Computed properties of SrCu2N2 (P2/m)

The formula and the starting structure were drawn at random, so another structure may well be more stable.

Structure relaxed by PBEsol in a DFT program. Relaxed separately: the machine-learned potential MACE-MPA-0 and r2SCAN.

Computing times, on virtual CPUs of a shared Intel Xeon (Granite Rapids) server
Method | k-points | One run
PBEsol | 10×11×7 | 76 s on 1 CPU
r2SCAN | 10×11×7 | 58 s on 2 CPUs
MACE-MPA-0 | n/a | under 1 s on 1 CPU
One run is the wall time to compute the 5-atom cell from scratch, at fixed geometry with those k-points, plus any analysis of its bands, orbitals and charges, which differs between methods.

The density of states is a broadened average over interpolated bands, and can be 20% or more from the value at the Fermi level itself.

data_SrCu2N2
_symmetry_space_group_name_H-M 'P2/m'
_symmetry_Int_Tables_number 10
_cell_length_a 4.05
_cell_length_b 3.301
_cell_length_c 5.379
_cell_angle_alpha 90
_cell_angle_beta 109.06
_cell_angle_gamma 90
loop_
_atom_site_label
_atom_site_fract_x
_atom_site_fract_y
_atom_site_fract_z
N1 0.5 0.5 0
N2 0 0 0.5
Cu1 0.7859 0 0.1425
Sr1 0.5 0.5 0.5

At 0 K, PBEsol finds no imaginary vibration at the zone centre. In PBEsol it is unstable against its elements.

Property | PBEsol | MACE-MPA-0 | r2SCAN
Formation energy (eV/atom) | 0.150 | 0.143 | 0.141
Volume per atom (Å³) | 13.59 | 14.65 | 13.97
Bulk modulus (GPa) | 92 | 77 | 84
Density of states at E_F (states/eV per atom) | 0.69 | n/a | 0.63
Shear modulus (GPa) | 53 | 39 | 51
Highest phonon at Γ (cm⁻¹) | 696 | 677 | 692

It has no band gap in PBEsol, and the states at the Fermi level are mainly N p and Cu d.